Relaxed surfaces of Tc2MoSi (P42/mmc)

Miller indices refer to the conventional cell with roughly a = 4.8 Å, c = 4.8 Å. A slab's termination, or an adsorbate's site, needn't be the most stable one. Unless it was free, the lattice is the bulk crystal's, which may come from another functional.

A (001) slab (12 Mo, 12 Si and 24 Tc atoms), relaxed in r2SCAN:
48
Lattice="6.8211 0 0 0 6.8211 0 0 0 29.0276" pbc="T T F"
Mo 0 0 7.547
Si 5.096 1.725 8.437
Si 1.725 5.096 8.437
Tc 2.553 0.811 8.716
Tc 0.811 2.553 8.716
Tc 6.01 4.268 8.716
Tc 4.268 6.01 8.716
Mo 3.411 3.411 9.401
Mo 0 0 9.782
Si 1.725 1.725 10.943
Si 5.096 5.096 10.943
Tc 4.269 0.855 10.975
Tc 5.966 2.552 10.975
Tc 0.855 4.269 10.975
Tc 2.552 5.966 10.975
Mo 3.411 3.411 11.901
Mo 0 0 12.232
Tc 2.564 0.866 13.33
Si 5.1 1.721 13.324
Tc 0.866 2.564 13.33
Tc 5.955 4.257 13.33
Si 1.721 5.1 13.324
Tc 4.257 5.955 13.33
Mo 3.411 3.411 14.433
Mo 0 0 14.595
Tc 4.276 0.846 15.698
Si 1.69 1.69 15.704
Tc 5.975 2.545 15.698
Tc 0.846 4.276 15.698
Si 5.131 5.131 15.704
Tc 2.545 5.975 15.698
Mo 3.411 3.411 16.796
Mo 0 0 17.126
Tc 2.555 0.859 18.052
Si 5.135 1.686 18.085
Tc 0.859 2.555 18.052
Tc 5.962 4.266 18.052
Si 1.686 5.135 18.085
Tc 4.266 5.962 18.052
Mo 3.411 3.411 19.245
Mo 0 0 19.627
Tc 4.222 0.858 20.312
Tc 5.964 2.599 20.312
Tc 0.858 4.222 20.312
Tc 2.599 5.964 20.312
Si 1.685 1.685 20.59
Si 5.136 5.136 20.59
Mo 3.411 3.411 21.48

A (001) slab (6 Mo, 6 Si and 12 Tc atoms), relaxed in r2SCAN with the first 8 atoms held:
24
Lattice="4.8232 0 0 0 4.8232 0 0 0 27.8236" pbc="T T F"
Mo 0 0 12.106
Si 2.412 0 13.31
Tc 1.211 2.412 13.31
Tc 3.613 2.412 13.31
Mo 0 0 14.514
Tc 2.412 1.211 15.718
Si 0 2.412 15.718
Tc 2.412 3.613 15.718
Mo 0 0 7.398
Si 2.412 0 8.243
Tc 1.246 2.412 8.579
Tc 3.578 2.412 8.579
Mo 0 0 9.651
Tc 2.412 1.195 10.922
Si 0 2.412 10.878
Tc 2.412 3.628 10.922
Mo 0 0 17.041
Si 2.412 0 18.038
Tc 1.189 2.412 18.032
Tc 3.634 2.412 18.032
Mo 0 0 19.594
Tc 2.412 1.251 20.192
Tc 2.412 3.572 20.192
Si 0 2.412 20.429

A (101) slab (6 Mo, 6 Si and 12 Tc atoms), relaxed in r2SCAN with the first 10 atoms held:
24
Lattice="4.8232 0 0 0 6.8159 0 0 0 24.8038" pbc="T T F"
Si 0 3.398 10.698
Si 2.412 6.805 10.698
Mo 0 0.84 11.55
Tc 2.412 2.548 11.547
Tc 1.211 5.099 12.402
Tc 3.613 5.099 12.402
Tc 2.412 0.834 13.257
Mo 0 2.542 13.254
Si 2.412 3.392 14.106
Si 0 6.8 14.106
Si 0 6.786 7.504
Mo 0 4.062 8.247
Tc 2.412 6.337 8.22
Tc 1.21 1.71 9.124
Tc 3.613 1.71 9.124
Tc 2.412 4.234 9.592
Mo 0 5.823 9.835
Tc 2.412 5.873 15.014
Mo 0 4.282 15.176
Tc 1.207 1.66 15.676
Tc 3.616 1.66 15.676
Tc 2.412 3.965 16.463
Mo 0 6.315 16.686
Si 2.412 6.725 17.361

A (112) slab (12 Mo, 12 Si and 24 Tc atoms), relaxed in r2SCAN:
48
Lattice="6.8211 0 0 0 8.3498 0 0 0 25.4028" pbc="T T F"
Tc 2.746 0.996 7.575
Tc 0.664 5.171 7.575
Mo 0.063 2.011 7.784
Si 5.007 4.127 7.818
Mo 3.348 6.186 7.784
Si 5.225 8.302 7.818
Tc 2.377 3.633 8.313
Tc 1.033 7.808 8.313
Tc 4.142 2.141 9.319
Tc 6.09 6.316 9.319
Mo 6.765 3.382 9.7
Mo 3.466 7.557 9.7
Si 1.686 1.4 9.804
Si 1.725 5.575 9.804
Tc 5.899 0.686 10.231
Tc 4.332 4.861 10.231
Tc 2.56 3.524 11.25
Tc 0.85 7.699 11.25
Mo 3.401 0.702 11.722
Si 5.109 2.782 11.729
Mo 0.009 4.877 11.722
Si 5.123 6.957 11.729
Tc 0.835 2.066 12.184
Tc 2.576 6.241 12.184
Tc 5.987 0.695 13.219
Tc 4.245 4.87 13.219
Mo 3.42 2.058 13.68
Si 1.698 4.153 13.674
Mo 6.812 6.233 13.68
Si 1.712 8.328 13.674
Tc 5.971 3.411 14.153
Tc 4.261 7.586 14.153
Tc 0.922 2.074 15.171
Tc 2.489 6.249 15.171
Si 5.135 1.36 15.599
Si 5.096 5.535 15.599
Mo 3.355 3.553 15.703
Mo 0.056 7.728 15.703
Tc 2.679 0.619 16.083
Tc 0.731 4.794 16.083
Tc 5.788 3.302 17.09
Tc 4.444 7.477 17.09
Mo 6.758 0.75 17.618
Si 1.596 2.808 17.585
Mo 3.473 4.925 17.618
Si 1.814 6.983 17.585
Tc 4.075 1.764 17.828
Tc 6.157 5.939 17.828

A (100) slab (6 Mo, 6 Si and 12 Tc atoms), relaxed in r2SCAN with the first 8 atoms held:
24
Lattice="4.8159 0 0 0 4.8232 0 0 0 27.839" pbc="T T F"
Tc 2.408 2.412 12.113
Si 2.408 0 13.314
Tc 0 1.211 13.314
Tc 0 3.613 13.314
Tc 2.408 2.412 14.515
Mo 1.204 0 15.726
Mo 3.612 0 15.726
Si 0 2.412 15.726
Tc 2.408 2.412 7.481
Si 2.408 0 8.164
Tc 0 1.157 8.555
Tc 0 3.666 8.555
Tc 2.408 2.412 9.634
Mo 1.221 0 10.905
Mo 3.595 0 10.905
Si 0 2.412 10.887
Tc 2.408 2.412 17.061
Si 2.408 0 18.069
Tc 0 1.23 18.056
Tc 0 3.593 18.056
Tc 2.408 2.412 19.637
Mo 1.167 0 20.285
Mo 3.648 0 20.285
Si 0 2.412 20.458

A (102) slab (20 Mo, 20 Si and 40 Tc atoms), relaxed in r2SCAN:
80
Lattice="4.8232 0 0 0 21.5635 0 0 0 25.3519" pbc="T T F"
Si 2.412 0.022 7.554
Tc 2.412 4.521 8.138
Tc 2.412 15.339 8.137
Mo 0 0.479 8.206
Si 0 3.246 8.326
Mo 0 5.821 8.347
Si 0 14.019 8.292
Mo 0 11.159 8.389
Mo 0 16.614 8.362
Tc 1.231 19.523 8.646
Tc 3.592 19.523 8.646
Tc 1.246 8.694 8.674
Tc 3.577 8.694 8.674
Tc 2.412 2.299 8.792
Tc 2.412 13.139 8.954
Si 2.412 6.543 9.411
Si 2.412 17.345 9.402
Tc 2.412 10.892 9.884
Tc 2.412 0.132 10.108
Mo 0 1.57 10.392
Mo 0 12.379 10.408
Mo 0 6.95 10.5
Mo 0 17.754 10.491
Tc 1.199 4.339 10.587
Tc 3.624 4.339 10.587
Si 0 9.715 10.606
Tc 1.192 15.121 10.591
Tc 3.632 15.121 10.591
Si 0 20.529 10.59
Tc 2.412 8.71 11.167
Tc 2.412 19.465 11.174
Si 2.412 2.189 11.527
Si 2.412 12.942 11.542
Tc 2.412 6.508 12.111
Tc 2.412 17.268 12.117
Mo 0 2.687 12.638
Tc 1.197 10.778 12.644
Tc 3.626 10.778 12.644
Si 0 5.384 12.676
Mo 0 8.082 12.714
Mo 0 13.449 12.652
Si 0 16.166 12.676
Mo 0 18.883 12.7
Tc 1.197 21.555 12.707
Tc 3.626 21.555 12.707
Tc 2.412 4.261 13.241
Tc 2.412 15.065 13.235
Si 2.412 8.58 13.824
Si 2.412 19.39 13.81
Tc 2.412 2.059 14.184
Tc 2.412 12.867 14.178
Si 0 1.054 14.746
Tc 1.199 6.43 14.765
Tc 3.624 6.43 14.765
Si 0 11.803 14.762
Tc 1.192 17.211 14.761
Tc 3.632 17.211 14.761
Mo 0 3.819 14.852
Mo 0 14.578 14.861
Mo 0 19.953 14.944
Mo 0 9.199 14.96
Tc 2.412 10.637 15.244
Tc 2.412 21.44 15.468
Si 2.412 4.226 15.941
Si 2.412 14.987 15.95
Tc 2.412 19.193 16.398
Tc 2.412 8.47 16.56
Tc 1.246 2.075 16.678
Tc 3.577 2.075 16.678
Tc 1.231 12.809 16.705
Tc 3.592 12.809 16.705
Mo 0 4.947 17.005
Si 0 7.522 17.026
Mo 0 15.718 16.99
Mo 0 21.173 16.963
Mo 0 10.289 17.146
Si 0 18.313 17.06
Tc 2.412 6.248 17.214
Tc 2.412 16.993 17.214
Si 2.412 10.746 17.798

A (110) slab (6 Mo, 6 Si and 12 Tc atoms), relaxed in r2SCAN:
24
Lattice="4.8159 0 0 0 6.8211 0 0 0 24.8116" pbc="T T F"
Si 2.408 1.583 7.518
Tc 0 1.198 8.183
Tc 2.408 5.75 8.339
Mo 1.213 3.435 9.1
Mo 3.603 3.435 9.1
Tc 0 6.039 9.671
Tc 2.408 0.744 9.861
Si 0 1.672 10.703
Si 2.408 5.107 10.777
Tc 0 4.298 11.517
Tc 2.408 2.552 11.586
Mo 1.204 6.811 12.406
Mo 3.612 6.811 12.406
Tc 0 2.552 13.225
Tc 2.408 4.298 13.294
Si 0 5.107 14.034
Si 2.408 1.672 14.108
Tc 0 0.744 14.951
Tc 2.408 6.039 15.141
Mo 1.195 3.435 15.711
Mo 3.621 3.435 15.711
Tc 0 5.75 16.473
Tc 2.408 1.198 16.629
Si 0 1.583 17.293

A (211) slab (12 Mo, 12 Si and 24 Tc atoms), relaxed in r2SCAN:
48
Lattice="6.8159 0 0 0.0104 8.3498 0 0 0 25.4071" pbc="T T F"
Mo 0.677 7.963 7.506
Tc 2.736 3.703 7.565
Tc 3.402 0.65 7.816
Si 5.193 2.723 7.812
Tc 0.106 4.732 7.816
Si 5.037 6.955 7.797
Tc 1.018 2.228 8.343
Mo 2.397 6.439 8.271
Mo 4.163 4.913 9.248
Tc 6.083 0.742 9.321
Tc 3.498 1.961 9.746
Tc 6.724 6.183 9.674
Si 1.713 0.01 9.799
Si 1.698 4.189 9.795
Mo 5.897 3.504 10.269
Tc 4.346 7.669 10.265
Tc 2.504 6.328 11.181
Mo 0.848 2.134 11.264
Tc 3.341 3.55 11.696
Si 5.091 5.579 11.704
Tc 6.816 7.673 11.71
Si 5.092 1.424 11.756
Mo 2.549 0.717 12.211
Tc 0.813 4.913 12.172
Tc 6.003 3.446 13.235
Mo 4.266 7.642 13.196
Tc 0 0.685 13.697
Si 1.724 2.779 13.703
Tc 3.475 4.809 13.711
Si 1.724 6.934 13.651
Mo 5.968 6.224 14.143
Tc 4.312 2.031 14.226
Tc 2.469 0.689 15.142
Mo 0.919 4.855 15.138
Si 5.117 4.169 15.613
Si 5.103 8.349 15.608
Tc 0.092 2.175 15.733
Tc 3.318 6.398 15.661
Tc 0.733 7.616 16.086
Mo 2.653 3.446 16.159
Mo 4.418 1.919 17.137
Tc 5.798 6.13 17.064
Si 1.779 1.403 17.61
Tc 6.709 3.627 17.591
Si 1.623 5.635 17.595
Tc 3.414 7.709 17.592
Tc 4.08 4.656 17.842
Mo 6.139 0.395 17.901

A (201) slab (20 Mo, 20 Si and 40 Tc atoms), relaxed in r2SCAN:
80
Lattice="4.8232 0 0 0 21.5438 0 0 0 25.3617" pbc="T T F"
Si 0 1.097 7.49
Mo 0 18.072 8.023
Mo 0 7.336 8.051
Tc 2.412 0.735 8.217
Si 2.412 8.628 8.289
Si 2.412 19.356 8.346
Tc 2.412 6.088 8.391
Tc 2.412 16.832 8.404
Tc 2.412 11.461 8.483
Tc 1.187 3.145 8.62
Tc 3.636 3.145 8.62
Tc 1.173 13.974 8.661
Tc 3.65 13.974 8.661
Mo 0 9.524 8.9
Mo 0 20.314 8.865
Si 0 5.323 9.419
Si 0 16.098 9.441
Mo 0 11.764 9.894
Mo 0 0.962 10.073
Tc 2.412 10.232 10.444
Tc 2.412 21.056 10.359
Tc 2.412 4.909 10.473
Tc 2.412 15.697 10.525
Si 2.412 2.108 10.597
Tc 1.216 7.527 10.575
Tc 3.608 7.527 10.575
Si 2.412 12.937 10.619
Tc 1.21 18.287 10.57
Tc 3.613 18.287 10.57
Mo 0 3.179 11.137
Mo 0 13.917 11.154
Si 0 9.694 11.558
Si 0 20.427 11.566
Mo 0 5.367 12.138
Mo 0 16.133 12.139
Tc 2.412 19.933 12.614
Tc 1.219 1.071 12.704
Tc 3.604 1.071 12.704
Tc 2.412 3.76 12.665
Si 2.412 6.453 12.681
Tc 2.412 9.145 12.697
Tc 1.219 11.834 12.658
Tc 3.604 11.834 12.658
Tc 2.412 14.516 12.748
Si 2.412 17.224 12.681
Mo 0 7.538 13.224
Mo 0 18.316 13.222
Si 0 3.211 13.804
Si 0 14.022 13.796
Mo 0 9.727 14.225
Mo 0 20.532 14.208
Si 2.412 21.512 14.743
Tc 1.216 5.379 14.787
Tc 3.608 5.379 14.787
Si 2.412 10.797 14.765
Tc 1.21 16.162 14.791
Tc 3.613 16.162 14.791
Tc 2.412 18.752 14.836
Tc 2.412 2.673 14.918
Tc 2.412 7.997 14.889
Tc 2.412 13.393 15.002
Mo 0 11.943 15.289
Mo 0 1.141 15.468
Si 0 7.582 15.943
Si 0 18.35 15.921
Mo 0 3.381 16.462
Mo 0 14.135 16.496
Tc 1.187 9.76 16.742
Tc 3.636 9.76 16.742
Tc 1.173 20.475 16.7
Tc 3.65 20.475 16.7
Tc 2.412 1.444 16.878
Tc 2.412 6.817 16.971
Si 2.412 15.093 17.015
Tc 2.412 17.617 16.957
Si 2.412 4.277 17.073
Tc 2.412 12.171 17.145
Mo 0 5.57 17.311
Mo 0 16.377 17.338
Si 0 11.808 17.872

A (210) slab (20 Mo, 20 Si and 40 Tc atoms), relaxed in r2SCAN:
80
Lattice="4.8159 0 0 0 21.5701 0 0 0 25.365" pbc="T T F"
Si 0 19.507 7.534
Tc 0 2.444 8.101
Tc 0 13.181 8.141
Tc 2.408 19.904 8.25
Si 2.408 1.053 8.346
Si 2.408 11.822 8.319
Tc 2.408 3.58 8.397
Tc 2.408 9.103 8.446
Tc 2.408 14.348 8.413
Mo 1.175 17.368 8.545
Mo 3.641 17.368 8.545
Mo 1.181 6.533 8.585
Mo 3.635 6.533 8.585
Tc 0 0.172 8.875
Tc 0 10.934 8.939
Si 0 15.171 9.444
Si 0 4.393 9.467
Tc 0 8.722 9.914
Tc 0 19.523 10.072
Tc 2.408 10.172 10.421
Tc 2.408 20.971 10.418
Tc 2.408 4.788 10.483
Tc 2.408 15.588 10.472
Mo 1.209 2.166 10.594
Mo 3.607 2.166 10.594
Si 2.408 7.529 10.591
Mo 1.213 12.94 10.611
Mo 3.603 12.94 10.611
Si 2.408 18.357 10.569
Tc 0 6.534 11.146
Tc 0 17.287 11.131
Si 0 0.006 11.579
Si 0 10.775 11.583
Tc 0 4.355 12.132
Tc 0 15.128 12.111
Tc 2.408 0.515 12.648
Si 2.408 3.236 12.683
Tc 2.408 5.956 12.717
Mo 1.217 8.63 12.669
Mo 3.599 8.63 12.669
Tc 2.408 11.296 12.672
Si 2.408 14.021 12.683
Tc 2.408 16.745 12.693
Mo 1.217 19.411 12.696
Mo 3.599 19.411 12.696
Tc 0 2.116 13.233
Tc 0 12.914 13.254
Si 0 6.465 13.786
Si 0 17.266 13.782
Tc 0 10.754 14.234
Tc 0 21.507 14.219
Mo 1.209 4.305 14.771
Mo 3.607 4.305 14.771
Si 2.408 9.684 14.796
Mo 1.213 15.102 14.754
Mo 3.603 15.102 14.754
Si 2.408 20.512 14.774
Tc 2.408 1.683 14.882
Tc 2.408 7.07 14.947
Tc 2.408 12.453 14.893
Tc 2.408 17.869 14.944
Tc 0 8.518 15.293
Tc 0 19.319 15.451
Si 0 2.078 15.898
Si 0 12.87 15.921
Tc 0 17.107 16.426
Tc 0 6.299 16.49
Mo 1.175 10.673 16.82
Mo 3.641 10.673 16.82
Mo 1.181 21.508 16.78
Mo 3.635 21.508 16.78
Tc 2.408 18.939 16.919
Tc 2.408 2.891 16.968
Si 2.408 5.418 17.019
Tc 2.408 13.693 16.952
Si 2.408 16.219 17.046
Tc 2.408 8.137 17.115
Tc 0 14.86 17.224
Tc 0 4.027 17.264
Si 0 8.534 17.831
